Relaxed structures: P42/mnm SnO2(100) on Pnnm PtO2(100)

1 cell of SnO2(100) on 1 of PtO2(100), with [001] along [001]; the film is strained by −1.6% and −4.8% in the plane and +4.1% along its normal. The learned potential PET-MAD placed the film on the substrate, for up to three pairs of terminations. DFT then relaxed up to 6 Å on each side of the interface, with the rest of the substrate held and the rest of the film rigid, and the same atoms of each slab alone.

The interface (36 O, 10 Pt and 8 Sn atoms), relaxed in r2SCAN+rVV10:
54
Lattice="3.1543 0 0 0 4.5249 0 0 0 56" pbc="T T F"
O 0 1.444 7.108
Pt 1.574 2.271 7.954
O 3.153 3.373 8.571
O 1.578 1.1 9.547
Pt 0.001 4.524 10.188
O 1.579 3.445 10.839
O 0.002 1.188 11.801
Pt 1.577 2.262 12.447
O 0 3.347 13.076
O 1.577 1.085 14.068
Pt 0 0 14.697
O 1.577 3.44 15.326
O 0 1.178 16.319
Pt 1.577 2.262 16.948
O 0 3.347 17.577
O 1.577 1.085 18.569
Pt 0 0 19.199
O 1.577 3.44 19.828
O 0 1.178 20.82
Pt 1.577 2.262 21.449
O 0 3.347 22.078
O 1.577 1.085 23.071
Pt 0 0.002 23.692
O 1.577 3.449 24.319
O 3.154 1.183 25.304
Pt 1.577 2.262 25.928
O 3.154 3.331 26.57
O 1.576 1.072 27.531
Pt 3.153 4.524 28.161
O 1.576 3.544 28.932
O 3.153 1.236 29.721
Sn 1.576 2.239 30.535
O 3.153 3.199 31.417
O 1.576 0.942 32.127
Sn 3.153 4.507 33.004
O 1.576 3.556 33.91
O 3.153 1.297 34.567
Sn 1.576 2.235 35.473
O 3.152 3.113 36.436
O 1.575 0.849 36.981
Sn 3.152 4.498 37.945
O 1.576 3.617 38.906
O 3.153 1.354 39.459
Sn 1.576 2.235 40.419
O 3.152 3.113 41.382
O 1.575 0.849 41.927
Sn 3.152 4.498 42.892
O 1.576 3.562 43.796
O 3.152 1.299 44.459
Sn 1.575 2.247 45.361
O 3.152 3.244 46.217
O 1.576 1.041 47.009
Sn 3.151 4.449 47.848
O 1.575 3.81 48.879

The strained slab of P42/mnm SnO2(100) alone (16 O and 8 Sn atoms), relaxed in r2SCAN+rVV10:
24
Lattice="3.1543 0 0 0 4.5249 0 0 0 33.6" pbc="T T F"
O 3.152 1.524 7.109
Sn 1.575 2.17 8.136
O 3.152 3.292 8.975
O 1.575 0.97 9.764
Sn 3.152 4.495 10.623
O 1.575 3.548 11.526
O 3.152 1.286 12.184
Sn 1.575 2.223 13.091
O 3.151 3.102 14.054
O 1.574 0.838 14.599
Sn 3.152 4.486 15.563
O 1.575 3.605 16.524
O 3.152 1.342 17.077
Sn 1.575 2.223 18.038
O 3.151 3.102 19
O 1.574 0.838 19.545
Sn 3.152 4.486 20.509
O 1.575 3.55 21.414
O 3.151 1.287 22.076
Sn 1.574 2.235 22.979
O 3.151 3.232 23.835
O 1.575 1.029 24.627
Sn 3.151 4.437 25.466
O 1.574 3.799 26.497
